Relaxed point defects in InPS4 (I-4)

Each is one defect in a periodic cell, named by the atoms that it adds and removes. Nearby atoms may have rearranged, and its site needn't be the most stable one. Unless it was free, the lattice is the bulk crystal's, which may come from another functional.

One S vacancy (In8P8S31, charge +2), relaxed in r2SCAN+rVV10:
47
Lattice="-11.3076 0 0 0 -11.3076 0 -5.6538 -5.6538 9.0245" pbc="T T T"
In -11.253 -5.659 0.111
In -5.701 -5.617 0.066
S -1.785 -1.434 1.032
S -3.839 -9.923 1.076
S -1.734 -6.991 1.189
S -7.459 -6.936 1.244
S -3.93 -4.296 1.191
S -7.232 -1.386 1.248
S -9.601 -4.227 1.306
P -2.775 -11.318 2.131
P -2.844 -5.656 2.263
P -8.519 -5.597 2.362
P -7.983 -11.552 2.653
S -7.234 -9.755 2.918
S -4.14 -12.353 3.246
S -12.669 -10.274 3.18
S -4.174 -6.795 3.318
S -9.901 -6.682 3.422
S -12.797 -4.58 3.356
S -7.124 -4.578 3.467
S -9.563 -12.243 3.578
In -2.731 -8.542 4.358
In -2.826 -2.8 4.436
In -8.639 -8.401 4.67
In -8.417 -14.292 4.855
S -4.464 -9.91 5.591
S -12.479 -12.756 5.727
S -6.732 -12.679 5.69
S -12.399 -7.178 5.662
S -6.659 -7.2 5.698
S -10.371 -4.17 5.733
S -4.584 -4.095 5.663
S -10.244 -9.9 5.763
P -5.49 -8.619 6.74
P -11.437 -14.105 6.835
P -5.593 -14.019 6.753
P -11.371 -8.522 6.791
S -7.091 -15.04 7.777
S -6.895 -9.639 7.796
S -15.579 -7.36 7.82
S -12.773 -15.278 7.867
S -10.064 -13.072 7.932
S -15.565 -13.05 7.932
S -12.734 -9.576 7.87
S -9.978 -7.473 7.883
In -6.332 -6.004 8.139
In -11.204 -5.581 8.899

One S vacancy (In8P8S31, charge -2), loosely relaxed in r2SCAN+rVV10:
47
Lattice="-11.3076 0 0 0 -11.3076 0 -5.6538 -5.6538 9.0245" pbc="T T T"
In -5.63 -0.04 0.021
In -11.045 -10.788 0.414
S -1.805 -1.294 1.066
S -3.954 -9.945 1.182
S -7.379 -7.031 1.174
S -1.742 -6.996 1.169
S -9.583 -4.367 1.19
S -3.953 -4.321 1.169
S -7.279 -1.325 1.263
P -2.826 -11.343 2.194
P -8.439 -11.126 2.185
P -2.843 -5.662 2.247
P -8.501 -5.717 2.279
S -9.818 -12.365 3.199
S -12.785 -10.216 3.3
S -9.81 -6.905 3.298
S -4.183 -6.769 3.312
S -12.808 -4.554 3.32
S -4.185 -12.327 3.376
S -7.19 -4.635 3.404
S -7.042 -10.317 3.556
In -8.482 -14.013 4.442
In -2.834 -8.521 4.499
In -2.882 -2.808 4.476
In -8.336 -8.517 4.567
S -6.639 -12.739 5.525
S -10.23 -4.116 5.616
S -12.449 -12.79 5.702
S -10.224 -9.811 5.652
S -4.536 -9.818 5.705
S -12.426 -7.141 5.679
S -4.552 -4.181 5.668
S -6.709 -7.121 5.784
P -5.773 -14.18 6.701
P -11.344 -14.15 6.746
P -11.308 -8.48 6.746
P -5.585 -8.459 6.874
S -7.173 -15.263 7.568
S -12.661 -15.303 7.799
S -7.005 -9.657 7.782
S -12.668 -9.571 7.823
S -9.941 -7.412 7.823
S -15.693 -13.161 7.879
S -9.997 -13.067 7.852
S -15.669 -7.45 8.046
In -11.339 -11.312 8.998
In -5.648 -11.339 8.965

One S vacancy (In8P8S31, charge +1, atomic moments summing to 0.6 μB), loosely relaxed in r2SCAN+rVV10:
47
Lattice="-11.3076 0 0 0 -11.3076 0 -5.6538 -5.6538 9.0245" pbc="T T T"
In -5.68 -5.587 0.039
In -11.235 -5.653 0.108
S -3.853 -9.98 1.09
S -1.781 -1.469 1.089
S -7.348 -1.366 1.117
S -1.726 -6.969 1.206
S -7.456 -6.866 1.22
S -3.927 -4.274 1.203
S -9.61 -4.183 1.283
P -2.788 -11.348 2.166
P -2.846 -5.637 2.275
P -8.512 -5.535 2.354
S -7.446 -9.65 2.643
P -7.721 -11.669 2.844
S -12.686 -10.291 3.21
S -4.153 -12.382 3.288
S -4.183 -6.789 3.305
S -9.883 -6.621 3.419
S -12.814 -4.564 3.388
S -9.549 -12.262 3.519
S -7.145 -4.511 3.472
In -2.74 -8.535 4.36
In -2.842 -14.115 4.518
In -8.586 -8.447 4.498
In -8.517 -14.182 4.769
S -4.498 -9.901 5.555
S -12.392 -7.159 5.628
S -12.438 -12.776 5.734
S -10.216 -9.869 5.686
S -6.703 -7.198 5.719
S -4.578 -4.141 5.735
S -6.721 -12.737 5.752
S -10.318 -4.191 5.794
P -5.524 -8.623 6.718
P -11.326 -8.501 6.738
P -5.602 -14.065 6.82
P -11.403 -14.125 6.859
S -6.912 -9.67 7.778
S -12.694 -9.574 7.798
S -15.602 -7.404 7.824
S -9.957 -7.442 7.833
S -12.736 -15.262 7.908
S -7.057 -15.071 7.907
S -10.035 -13.056 7.943
S -15.553 -13.065 7.962
In -6.343 -6.047 8.181
In -11.268 -5.661 8.98

One S vacancy (In8P8S31, charge -1, atomic moments summing to 0.6 μB), relaxed in r2SCAN+rVV10:
47
Lattice="-11.3076 0 0 0 -11.3076 0 -5.6538 -5.6538 9.0245" pbc="T T T"
In -5.666 -0.017 0.015
In -11.052 -11.111 0.332
S -1.774 -1.297 1.098
S -3.957 -9.943 1.179
S -7.372 -7.024 1.186
S -1.748 -6.989 1.153
S -9.57 -4.341 1.181
S -3.94 -4.299 1.174
S -7.39 -1.315 1.178
P -8.594 -11.193 2.121
P -2.835 -11.312 2.213
P -2.833 -5.647 2.243
P -8.492 -5.694 2.266
S -9.868 -12.418 3.235
S -4.187 -12.353 3.348
S -12.786 -10.204 3.302
S -9.832 -6.841 3.294
S -4.176 -6.752 3.311
S -12.792 -4.553 3.324
S -7.169 -10.255 3.367
S -7.165 -4.616 3.384
In -8.478 -14.055 4.442
In -2.848 -14.112 4.48
In -8.408 -8.495 4.538
In -2.835 -8.493 4.504
S -12.406 -12.786 5.676
S -6.695 -12.802 5.662
S -10.213 -9.819 5.681
S -4.582 -9.8 5.671
S -12.411 -7.139 5.682
S -6.751 -7.103 5.75
S -4.529 -4.181 5.684
S -10.179 -4.141 5.674
P -11.316 -14.14 6.748
P -5.663 -14.176 6.78
P -11.314 -8.487 6.761
P -5.633 -8.447 6.82
S -12.66 -15.278 7.784
S -6.974 -15.29 7.824
S -12.672 -9.59 7.819
S -7.003 -9.61 7.814
S -15.602 -13.087 7.875
S -9.981 -13.06 7.863
S -15.621 -7.424 7.946
S -9.967 -7.408 7.855
In -11.325 -11.306 9.015
In -5.643 -11.324 8.986

One P vacancy (In8P7S32, charge -5), relaxed in r2SCAN+rVV10:
47
Lattice="-11.3076 0 0 0 -11.3076 0 -5.6538 -5.6538 9.0245" pbc="T T T"
In -11.303 -5.583 0.009
In -11.298 -0.049 0.012
S -3.771 -4.094 0.858
S -7.517 -1.553 0.866
S -9.525 -10.055 1.093
S -1.755 -6.913 1.08
S -3.753 -9.898 1.332
S -7.614 -7.092 1.365
S -9.7 -4.354 1.384
S -1.599 -1.279 1.373
P -8.331 -11.423 2.12
P -2.975 -5.56 2.097
P -2.734 -11.154 2.391
P -8.599 -5.803 2.413
S -9.773 -12.542 3.133
S -4.252 -6.577 3.126
S -12.843 -4.439 3.128
S -7.066 -10.434 3.196
S -4.086 -12.378 3.404
S -7.226 -4.614 3.439
S -12.593 -10.349 3.645
S -10.054 -6.593 3.66
In -14.071 -2.828 4.488
In -8.535 -2.835 4.507
S -4.572 -9.722 5.459
S -6.731 -7.156 5.511
S -9.857 -10.092 5.561
S -12.858 -6.79 5.591
S -12.34 -12.826 5.729
S -6.749 -12.802 5.671
In -13.392 -9.142 5.701
In -9.202 -7.777 5.713
S -10.275 -4.152 5.732
S -4.492 -4.164 5.737
P -5.652 -8.47 6.627
P -5.636 -14.125 6.764
P -11.288 -14.125 6.907
S -6.975 -15.246 7.824
S -15.615 -12.993 7.832
In -10.629 -10.545 7.826
S -6.973 -9.534 7.77
S -15.648 -7.472 7.84
In -11.995 -6.362 7.825
S -12.977 -9.999 7.94
S -9.979 -13.032 8.007
S -9.679 -7.02 7.98
S -12.546 -15.193 8.087

One P vacancy (In8P7S32, charge -4, atomic moments summing to 0.7 μB), loosely relaxed in r2SCAN+rVV10:
47
Lattice="-11.3076 0 0 0 -11.3076 0 -5.6538 -5.6538 9.0245" pbc="T T T"
S -3.791 -4.095 0.871
S -7.507 -1.549 0.883
S -9.523 -10.05 1.089
S -1.755 -6.918 1.065
S -3.714 -9.906 1.326
S -7.638 -7.108 1.394
S -9.695 -4.351 1.377
S -1.583 -1.285 1.376
P -8.343 -11.417 2.121
P -2.968 -5.568 2.079
P -2.7 -11.182 2.407
P -8.616 -5.786 2.428
S -9.783 -12.527 3.149
S -4.249 -6.625 3.087
S -12.846 -4.452 3.125
S -7.076 -10.422 3.203
S -4.071 -12.365 3.416
S -7.232 -4.622 3.449
S -12.596 -10.277 3.628
S -10.063 -6.629 3.646
In -8.528 -14.128 4.513
In -14.069 -2.842 4.493
S -4.587 -9.732 5.461
S -6.722 -7.149 5.511
S -9.867 -10.055 5.551
S -12.863 -6.801 5.583
S -12.337 -12.822 5.712
S -6.735 -12.798 5.661
In -13.429 -9.145 5.737
In -9.179 -7.743 5.739
S -10.267 -4.152 5.725
S -4.489 -4.174 5.731
P -5.658 -8.474 6.635
P -5.632 -14.129 6.756
P -11.285 -14.123 6.891
S -6.975 -15.25 7.811
S -15.61 -13.001 7.827
In -10.615 -10.564 7.826
S -6.984 -9.533 7.774
In -12.029 -6.347 7.823
S -15.648 -7.489 7.852
S -9.967 -13.037 7.991
S -12.966 -10.017 7.962
S -9.701 -6.994 8.008
S -12.548 -15.178 8.079
In -16.954 -11.244 9.02
In -16.944 -5.695 9.018

One In vacancy (In7P8S32, charge -3), relaxed in r2SCAN+rVV10:
47
Lattice="-11.3076 0 0 0 -11.3076 0 -5.6538 -5.6538 9.0245" pbc="T T T"
In -5.645 -11.298 0.072
S -9.572 -10.04 1.081
S -9.569 -4.324 1.148
S -1.748 -1.257 1.082
S -3.962 -9.933 1.231
S -7.364 -6.998 1.184
S -1.726 -6.978 1.181
S -3.928 -4.297 1.188
S -7.337 -1.351 1.218
P -2.768 -11.354 2.185
P -8.547 -11.256 2.178
P -8.494 -5.659 2.256
P -2.811 -5.641 2.268
S -9.857 -12.461 3.248
S -12.768 -10.176 3.293
S -9.818 -6.801 3.299
S -4.147 -6.741 3.343
S -12.793 -4.51 3.334
S -4.161 -12.282 3.418
S -7.156 -10.351 3.437
S -7.164 -4.578 3.361
In -2.91 -14.098 4.499
In -8.449 -14.034 4.51
In -2.852 -8.564 4.524
In -8.388 -8.5 4.486
S -6.618 -12.813 5.602
S -4.688 -9.818 5.57
S -12.382 -12.81 5.668
S -10.221 -9.79 5.659
S -12.451 -7.141 5.706
S -6.789 -7.121 5.747
S -4.5 -4.199 5.735
S -10.15 -4.149 5.704
P -5.703 -14.218 6.834
P -11.292 -14.142 6.762
P -11.311 -8.468 6.758
P -5.603 -8.44 6.829
S -12.637 -15.236 7.833
S -15.599 -13.027 7.817
S -12.659 -9.6 7.813
S -7.019 -9.645 7.768
S -6.913 -15.268 7.908
S -9.949 -13.036 7.855
S -15.688 -7.443 7.946
S -9.976 -7.399 7.871
In -5.65 -11.316 8.938
In -11.301 -11.301 9.02

One In vacancy (In7P8S32, charge -2, atomic moments summing to 0.7 μB), relaxed in r2SCAN+rVV10:
47
Lattice="-11.3076 0 0 0 -11.3076 0 -5.6538 -5.6538 9.0245" pbc="T T T"
In -5.65 -11.295 0.046
S -9.559 -10.1 1.023
S -1.773 -1.279 1.112
S -3.953 -9.918 1.217
S -7.377 -7.006 1.176
S -1.738 -6.982 1.184
S -9.579 -4.32 1.155
S -3.937 -4.287 1.189
S -7.304 -1.371 1.234
P -8.519 -11.276 2.168
P -2.778 -11.299 2.205
P -8.495 -5.664 2.249
P -2.815 -5.628 2.261
S -9.829 -12.442 3.269
S -12.75 -10.185 3.307
S -9.839 -6.794 3.287
S -4.16 -6.731 3.334
S -12.787 -4.512 3.33
S -4.146 -12.299 3.4
S -7.148 -10.293 3.39
S -7.162 -4.592 3.361
In -8.446 -14.059 4.512
In -2.874 -14.117 4.544
In -8.44 -8.504 4.465
In -2.822 -8.502 4.492
S -6.604 -12.815 5.577
S -12.367 -12.799 5.67
S -10.236 -9.792 5.664
S -4.567 -9.815 5.674
S -6.774 -7.152 5.709
S -12.442 -7.114 5.717
S -10.151 -4.157 5.708
S -4.513 -4.204 5.731
P -5.694 -14.204 6.823
P -11.279 -14.139 6.766
P -11.318 -8.461 6.767
P -5.672 -8.479 6.828
S -12.637 -15.223 7.835
S -15.59 -13.032 7.812
S -7.055 -9.691 7.755
S -12.667 -9.586 7.822
S -6.941 -15.235 7.893
S -9.941 -13.028 7.856
S -9.965 -7.392 7.861
S -15.785 -7.45 8.003
In -11.311 -11.302 9.02
In -5.642 -11.337 8.963

One interstitial S atom (In8P8S33, charge -2), loosely relaxed in r2SCAN+rVV10:
49
Lattice="-11.3076 0 0 0 -11.3076 0 -5.6538 -5.6538 9.0245" pbc="T T T"
In -5.777 -0.212 0.11
In -5.842 -5.287 0.205
S -3.218 -4.799 0.591
S -3.997 -10.014 1.135
S -1.839 -1.343 1.117
S -9.985 -9.765 1.295
S -7.423 -6.911 1.296
S -9.593 -4.315 1.269
S -1.225 -7.235 1.443
S -6.953 -1.89 1.47
S -5.376 -3.253 1.561
P -8.689 -11.247 2.044
P -2.549 -5.838 2.13
P -2.86 -11.285 2.25
P -8.586 -5.678 2.42
S -4.092 -6.766 3.104
S -7.272 -10.198 3.181
S -10.016 -12.315 3.305
S -12.784 -10.208 3.287
S -9.91 -6.821 3.437
S -12.741 -4.606 3.372
S -4.144 -12.271 3.48
S -7.384 -4.668 3.708
In -2.81 -8.452 4.416
In -2.884 -2.895 4.406
In -8.674 -13.976 4.467
In -8.434 -8.511 4.515
S -12.393 -7.104 5.545
S -6.803 -12.727 5.611
S -10.216 -9.849 5.621
S -4.535 -9.745 5.621
S -4.653 -4.166 5.615
S -6.714 -7.091 5.694
S -12.586 -12.886 5.793
S -10.238 -4.076 5.859
P -11.36 -8.494 6.641
P -5.735 -14.102 6.677
P -5.54 -8.387 6.748
P -11.458 -14.154 6.934
S -12.807 -9.631 7.496
S -7.116 -15.188 7.712
S -15.632 -13.044 7.715
S -10.013 -7.397 7.696
S -6.853 -9.516 7.833
S -12.767 -15.391 7.943
S -15.556 -7.252 7.871
S -10.268 -12.945 8.058
In -5.766 -16.878 8.981
In -16.896 -11.335 9.003

One interstitial S atom (In8P8S33, charge -1, atomic moments summing to 0.6 μB), loosely relaxed in r2SCAN+rVV10:
49
Lattice="-11.3076 0 0 0 -11.3076 0 -5.6538 -5.6538 9.0245" pbc="T T T"
In -5.877 -5.283 0.187
S -3.412 -4.506 0.762
S -3.95 -9.987 1.12
S -1.8 -1.36 1.11
S -9.791 -9.932 1.237
S -7.193 -1.654 1.23
S -1.408 -7.112 1.31
S -7.396 -6.932 1.303
S -9.561 -4.314 1.273
S -5.684 -3.141 1.554
P -8.634 -11.329 2.229
P -2.818 -11.284 2.221
P -2.623 -5.71 2.156
P -8.594 -5.716 2.409
S -4.12 -6.699 3.138
S -12.749 -10.181 3.245
S -9.968 -12.442 3.349
S -7.217 -10.28 3.297
S -9.951 -6.909 3.328
S -4.122 -12.297 3.41
S -12.723 -4.568 3.377
S -7.401 -4.762 3.758
In -2.818 -8.438 4.378
In -8.455 -8.505 4.519
In -2.841 -2.855 4.456
In -8.619 -14.071 4.617
S -12.4 -7.101 5.54
S -10.22 -9.857 5.609
S -4.543 -9.783 5.556
S -4.61 -4.165 5.628
S -6.772 -12.755 5.675
S -6.712 -7.122 5.672
S -12.524 -12.831 5.784
S -10.249 -4.104 5.923
P -11.38 -8.509 6.616
P -5.676 -14.122 6.729
P -5.562 -8.458 6.714
P -11.435 -14.103 6.954
S -12.821 -9.663 7.452
S -10.011 -7.443 7.701
S -7.039 -15.219 7.78
S -15.589 -13.063 7.788
S -6.889 -9.568 7.795
S -15.549 -7.354 7.829
S -12.767 -15.318 7.947
S -10.224 -12.916 8.069
In -16.87 -11.307 8.996
In -11.337 -5.764 9.019
In -5.709 -5.669 8.955

One interstitial P atom (In8P9S32, charge +5), relaxed in r2SCAN+rVV10:
49
Lattice="-11.3076 0 0 0 -11.3076 0 -5.6538 -5.6538 9.0245" pbc="T T T"
In -11.074 -5.906 0.45
In -6.049 -10.762 0.7
S -7.506 -1.4 1.043
S -9.472 -4.209 1.138
S -1.685 -1.513 1.06
S -3.785 -10.019 1.168
S -9.621 -9.934 1.173
S -7.369 -7.007 1.217
S -1.791 -7.003 1.245
S -3.976 -4.232 1.177
P -8.664 -11.455 2.172
P -8.365 -5.542 2.247
P -2.974 -11.455 2.343
P -2.659 -5.605 2.417
S -7.201 -10.37 3.229
S -4.286 -12.594 3.333
S -9.984 -12.484 3.287
S -9.807 -6.632 3.254
S -7.043 -4.471 3.344
S -12.823 -10.507 3.395
S -4.108 -6.594 3.433
S -12.666 -4.443 3.4
In -8.481 -8.467 4.265
In -14.093 -8.552 4.511
In -8.541 -2.837 4.511
In -14.088 -14.117 4.743
S -10.019 -9.963 5.642
S -4.791 -9.799 5.585
S -12.171 -7.227 5.618
S -6.863 -12.657 5.652
S -6.897 -7.027 5.671
S -10.166 -4.287 5.747
S -12.26 -12.797 5.76
S -4.679 -4.098 5.78
P -11.185 -8.678 6.648
P -5.732 -8.339 6.622
P -11.211 -14.234 6.82
P -5.813 -13.944 6.786
S -15.631 -12.938 7.783
S -12.615 -9.569 7.763
S -15.639 -7.539 7.843
S -12.701 -15.178 7.862
S -7.053 -15.128 7.896
S -9.855 -13.154 7.931
S -7.146 -9.684 7.894
S -9.88 -7.395 7.944
In -16.399 -5.259 8.252
In -11.522 -11.544 8.672
P -8.493 -8.533 9.019

One interstitial P atom (In8P9S32, charge +4, atomic moments summing to 0.7 μB), loosely relaxed in r2SCAN+rVV10:
49
Lattice="-11.3076 0 0 0 -11.3076 0 -5.6538 -5.6538 9.0245" pbc="T T T"
P -3.037 -2.84 0.002
In -11.129 -5.649 0.076
In -6.097 -10.672 0.779
S -1.812 -1.505 1.027
S -1.764 -6.835 1.094
S -7.48 -1.382 1.095
S -9.666 -9.996 1.157
S -3.801 -9.962 1.168
S -7.428 -7.019 1.242
S -9.505 -4.223 1.209
S -4.143 -4.166 1.398
P -8.691 -11.47 2.201
P -2.944 -11.418 2.301
P -8.465 -5.61 2.306
P -2.665 -5.554 2.358
S -12.722 -10.479 3.25
S -9.999 -12.503 3.323
S -7.26 -10.352 3.271
S -9.869 -6.693 3.334
S -4.255 -12.511 3.361
S -4.037 -6.634 3.384
S -7.128 -4.544 3.411
S -12.672 -4.409 3.366
In -13.949 -8.546 4.378
In -8.473 -8.429 4.393
In -8.58 -2.868 4.551
In -14.082 -14.094 4.719
S -4.528 -9.842 5.411
S -6.823 -12.734 5.628
S -6.715 -7.113 5.637
S -12.198 -7.22 5.652
S -4.624 -4.149 5.746
S -12.3 -12.752 5.762
S -9.969 -9.903 5.825
S -10.222 -4.237 5.835
P -5.561 -8.512 6.542
P -11.251 -8.65 6.74
P -5.775 -14.027 6.765
P -11.28 -14.152 6.87
S -6.866 -9.866 7.479
S -7.025 -15.23 7.843
S -15.618 -13.04 7.807
S -12.66 -9.65 7.778
S -15.531 -7.631 7.816
S -12.754 -15.129 7.909
S -9.908 -13.101 7.988
S -10.118 -7.308 8.068
In -16.383 -5.389 8.214
In -11.418 -11.428 8.955

One interstitial In atom (In9P8S32, charge +3), loosely relaxed in r2SCAN+rVV10:
49
Lattice="-11.3076 0 0 0 -11.3076 0 -5.6538 -5.6538 9.0245" pbc="T T T"
S -3.964 -4.305 1.023
S -7.337 -1.327 1.03
S -9.51 -10.032 1.137
S -1.798 -6.924 1.121
S -9.486 -4.282 1.13
S -1.833 -1.364 1.147
S -4.005 -9.94 1.247
S -7.29 -7.003 1.228
P -2.854 -11.296 2.218
P -8.455 -5.661 2.196
In -5.662 -2.832 2.241
P -8.496 -11.333 2.311
P -2.815 -5.632 2.298
S -9.849 -12.505 3.254
S -4.201 -6.666 3.342
S -12.773 -4.486 3.287
S -12.86 -10.3 3.405
S -7.116 -10.321 3.393
S -9.755 -6.684 3.358
S -4.184 -12.46 3.466
S -7.136 -4.518 3.483
In -8.455 -8.512 4.526
In -2.842 -8.428 4.519
In -14.053 -14.214 4.723
In -8.57 -14.059 4.729
S -6.708 -12.766 5.704
S -12.349 -12.739 5.69
S -10.241 -9.841 5.655
S -4.541 -9.804 5.683
S -12.373 -7.095 5.654
S -6.756 -7.137 5.695
S -10.277 -4.227 5.694
S -4.611 -4.201 5.69
P -11.317 -8.476 6.72
P -11.31 -14.134 6.764
P -5.658 -14.142 6.818
P -5.659 -8.485 6.768
S -12.708 -15.172 7.828
S -9.905 -13.104 7.837
S -7.006 -9.617 7.804
S -12.696 -9.543 7.811
S -7.035 -15.218 7.864
S -15.585 -13.09 7.894
S -9.945 -7.451 7.869
S -15.635 -7.407 7.883
In -11.379 -11.387 8.787
In -11.223 -5.555 8.806
In -16.918 -11.285 8.991
In -5.699 -5.677 9.013

One interstitial In atom (In9P8S32, charge +1), relaxed in r2SCAN+rVV10:
49
Lattice="-11.3076 0 0 0 -11.3076 0 -5.6538 -5.6538 9.0245" pbc="T T T"
S -3.717 -10.043 0.905
S -7.546 -6.816 0.96
S -9.668 -4.192 1.143
S -9.581 -9.989 1.212
S -1.732 -6.85 1.175
S -3.905 -4.154 1.208
S -1.606 -1.354 1.193
S -7.373 -1.35 1.256
P -2.72 -11.297 2.201
P -8.587 -5.552 2.199
P -8.624 -11.418 2.299
P -2.692 -5.423 2.265
In -5.653 -8.484 2.522
S -9.986 -12.617 3.216
S -9.923 -6.716 3.224
S -12.639 -4.272 3.247
S -4.126 -12.294 3.284
S -12.716 -10.14 3.271
S -7.2 -4.571 3.328
S -3.917 -6.418 3.574
S -7.446 -10.452 3.67
In -14.104 -14.021 4.54
In -13.994 -8.415 4.528
In -8.518 -14.131 4.556
In -8.649 -8.392 4.551
S -6.747 -7.091 5.536
S -4.544 -9.747 5.557
S -4.548 -4.095 5.64
S -6.771 -12.746 5.668
S -10.277 -9.806 5.733
S -12.341 -7.041 5.732
S -12.396 -12.713 5.803
S -10.219 -4.143 5.812
P -5.649 -14.08 6.738
P -5.654 -8.423 6.664
P -11.329 -8.437 6.814
P -11.318 -14.086 6.86
S -7.022 -9.523 7.696
S -15.602 -7.34 7.736
S -6.99 -15.19 7.8
S -15.61 -12.99 7.826
S -12.68 -15.186 7.929
S -12.714 -9.506 7.858
S -9.949 -7.412 7.909
S -9.966 -13.016 7.977
In -5.663 -11.225 8.913
In -5.636 -5.618 8.941
In -11.27 -11.158 9.013
In -11.341 -5.679 9.007

One interstitial In atom (In9P8S32, charge +2, atomic moments summing to 0.7 μB), relaxed in r2SCAN+rVV10:
49
Lattice="-11.3076 0 0 0 -11.3076 0 -5.6538 -5.6538 9.0245" pbc="T T T"
S -3.819 -4.406 0.98
S -7.481 -1.233 0.99
S -9.632 -9.933 1.175
S -3.953 -9.902 1.23
S -7.336 -7.04 1.233
S -1.667 -7.023 1.18
S -9.532 -4.338 1.168
S -1.782 -1.31 1.173
P -8.53 -5.737 2.246
P -8.56 -11.271 2.263
P -2.781 -11.221 2.252
P -2.752 -5.692 2.258
In -5.66 -2.838 2.282
S -9.887 -12.454 3.255
S -12.748 -10.151 3.338
S -9.87 -6.838 3.297
S -4.156 -6.707 3.312
S -12.74 -4.529 3.292
S -7.164 -10.281 3.358
S -4.067 -12.295 3.512
S -7.259 -4.679 3.539
In -14.124 -8.434 4.547
In -14.027 -14.166 4.616
In -8.598 -14.089 4.625
In -8.486 -8.513 4.552
S -6.728 -12.785 5.609
S -4.581 -4.175 5.599
S -12.341 -12.741 5.695
S -10.229 -9.838 5.749
S -4.543 -9.806 5.682
S -12.385 -7.104 5.744
S -6.76 -7.14 5.691
S -10.279 -4.22 5.694
P -5.658 -14.142 6.726
P -11.314 -14.138 6.77
P -11.316 -8.477 6.808
P -5.655 -8.482 6.766
S -12.713 -15.182 7.825
S -7.029 -15.231 7.766
S -15.595 -13.079 7.806
S -7.001 -9.605 7.812
S -9.917 -13.118 7.856
S -12.676 -9.566 7.9
S -15.624 -7.395 7.866
S -9.963 -7.424 7.949
In -11.263 -16.845 8.912
In -11.347 -11.407 8.896
In -5.618 -11.314 8.965
In -5.687 -5.648 8.975

S in place of one In atom (In7P8S33, charge +3), loosely relaxed in r2SCAN+rVV10:
48
Lattice="-11.3076 0 0 0 -11.3076 0 -5.6538 -5.6538 9.0245" pbc="T T T"
In -11.314 -5.664 0.019
S -1.73 -1.122 0.916
S -1.732 -7.046 1.131
S -7.423 -6.946 1.077
S -9.595 -4.245 1.128
S -4.007 -9.848 1.232
S -3.892 -4.32 1.177
S -7.219 -1.505 1.233
S -9.118 -9.86 1.429
P -2.85 -11.144 2.24
P -2.815 -5.695 2.225
P -8.5 -5.613 2.184
P -8.376 -11.586 2.267
S -7.412 -9.72 2.721
S -4.025 -12.598 3.009
S -9.897 -6.699 3.227
S -4.189 -6.792 3.282
S -12.753 -4.657 3.337
S -7.111 -4.608 3.307
S -12.795 -10.233 3.412
S -9.715 -12.401 3.481
In -14.079 -8.358 4.54
In -14.04 -2.881 4.504
In -8.634 -8.295 4.615
In -8.476 -3.016 4.578
S -6.646 -7.146 5.527
S -4.572 -4.206 5.606
S -12.403 -12.784 5.705
S -10.171 -9.851 5.698
S -12.286 -7.09 5.686
S -10.286 -4.249 5.689
S -6.904 -12.947 5.982
S -4.251 -9.621 6.182
P -11.328 -14.164 6.773
P -5.567 -14.228 6.8
P -11.266 -8.484 6.78
P -5.791 -8.467 6.806
S -6.993 -15.578 7.765
S -12.695 -15.277 7.82
S -12.607 -9.569 7.841
S -7.097 -9.619 7.791
S -9.958 -13.114 7.857
S -9.881 -7.417 7.862
S -15.617 -13.209 7.994
S -16.009 -7.075 8.086
In -11.244 -5.646 8.922
S -5.883 -16.896 9.003
In -11.245 -11.315 8.993

S in place of one In atom (In7P8S33, charge +1), loosely relaxed in r2SCAN+rVV10:
48
Lattice="-11.3076 0 0 0 -11.3076 0 -5.6538 -5.6538 9.0245" pbc="T T T"
S -0.038 -11.112 0.024
In -11.302 -5.609 0.023
In -5.577 -5.623 0.069
S -7.57 -1.362 1.019
S -1.484 -0.94 0.991
S -9.512 -4.265 1.119
S -9.939 -10.013 1.236
S -3.995 -9.862 1.222
S -7.328 -6.963 1.222
S -1.646 -7.017 1.24
S -3.79 -4.32 1.199
P -8.618 -11.405 2.185
P -8.463 -5.608 2.237
P -2.788 -11.075 2.294
P -2.758 -5.688 2.325
S -3.953 -12.61 2.942
S -7.357 -10.039 2.963
S -9.867 -6.675 3.27
S -9.865 -12.426 3.418
S -4.14 -6.736 3.373
S -12.699 -4.611 3.419
S -7.111 -4.534 3.356
S -12.854 -10.109 3.512
In -8.577 -8.41 4.49
In -8.515 -2.906 4.542
In -14.028 -2.85 4.531
In -14.313 -8.406 4.928
S -4.906 -10.09 5.2
S -12.211 -7.17 5.648
S -6.762 -7.215 5.613
S -4.593 -4.139 5.657
S -12.405 -12.768 5.765
S -10.103 -9.868 5.769
S -10.254 -4.195 5.758
S -6.971 -12.921 6.079
P -5.651 -8.709 6.511
P -11.33 -14.14 6.844
P -5.502 -14.097 6.845
P -11.216 -8.504 6.81
S -15.371 -7.75 7.283
S -6.963 -9.56 7.837
S -12.697 -15.259 7.873
S -9.964 -13.082 7.922
S -15.496 -12.96 7.853
S -12.585 -9.6 7.853
S -9.896 -7.417 7.958
S -6.812 -15.199 8.143
In -11.316 -5.679 9.021

S in place of one In atom (In7P8S33, charge +2, atomic moments summing to 0.7 μB), loosely relaxed in r2SCAN+rVV10:
48
Lattice="-11.3076 0 0 0 -11.3076 0 -5.6538 -5.6538 9.0245" pbc="T T T"
In -11.288 -5.657 0.024
In -5.641 -5.655 0.026
S -3.838 -9.926 1.109
S -1.731 -7.027 1.135
S -7.474 -6.943 1.126
S -1.642 -1.344 1.066
S -3.911 -4.315 1.195
S -9.619 -4.237 1.216
S -7.187 -1.511 1.301
S -9.204 -9.951 1.423
P -2.753 -11.242 2.201
P -2.815 -5.69 2.233
P -8.424 -11.635 2.306
P -8.525 -5.607 2.266
S -7.493 -9.732 2.722
S -4.039 -12.51 3.11
S -12.72 -10.236 3.341
S -4.173 -6.801 3.295
S -9.91 -6.711 3.303
S -12.749 -4.636 3.322
S -7.125 -4.629 3.384
S -9.715 -12.502 3.512
In -14.072 -8.44 4.489
In -14.034 -2.86 4.488
In -8.615 -8.299 4.671
In -8.354 -14.32 4.817
S -6.632 -12.63 5.528
S -6.637 -7.141 5.6
S -4.55 -4.117 5.611
S -12.429 -12.759 5.74
S -10.197 -9.855 5.714
S -12.355 -7.117 5.71
S -10.346 -4.207 5.679
S -4.331 -9.738 6.001
P -5.608 -14.02 6.64
P -11.356 -14.139 6.801
P -11.306 -8.496 6.794
P -5.74 -8.52 6.793
S -7.194 -15.051 7.416
S -7.073 -9.66 7.776
S -12.704 -15.258 7.873
S -15.619 -13.109 7.918
S -9.983 -13.084 7.886
S -12.648 -9.586 7.852
S -9.93 -7.427 7.878
S -15.918 -7.295 8.198
S -5.874 -5.886 8.954
In -11.259 -5.64 8.971
